Relaxed point defects in Y2GePt (Amm2)

Each is one defect in a periodic cell, named by the atoms that it adds and removes. Nearby atoms may have rearranged, and its site needn't be the most stable one. Unless it was free, the lattice is the bulk crystal's, which may come from another functional.

One interstitial H atom (Ge8HPt8Y16), relaxed in r2SCAN with the lattice free:
33
Lattice="8.5136 0 0.0291 -4.2568 7.893 -0.0145 -8.4771 7.893 10.8204" pbc="T T T"
Pt 2.127 2.012 0.906
Pt 6.391 1.989 0.893
Pt -2.123 5.942 0.864
Pt 2.127 5.919 0.906
Y -4.254 7.916 1.446
Y -0.022 3.966 1.462
Y 4.278 3.966 1.493
Y 0.003 7.908 1.46
Y -2.123 5.957 3.848
Y -6.38 9.868 3.833
Y 2.136 5.943 3.885
Y -2.121 9.881 3.87
Ge 4.268 3.966 4.51
Ge -4.244 7.915 4.478
Ge 0.013 7.909 4.492
Ge -0.045 3.966 4.583
Pt -6.312 11.859 6.216
Pt -6.367 7.934 6.289
Pt -2.11 7.89 6.303
Pt -2.114 11.859 6.277
Y -4.27 5.988 6.858
Y 0.069 5.975 6.9
Y -4.187 9.849 6.886
Y -0.013 9.836 6.873
H -7.453 11.859 7.424
Y -6.343 7.924 9.289
Y -2.086 7.9 9.304
Y -2.089 11.859 9.284
Y -6.314 11.859 9.371
Ge -8.473 9.888 9.895
Ge -4.211 9.88 9.925
Ge -8.473 13.829 9.895
Ge -4.211 13.838 9.925
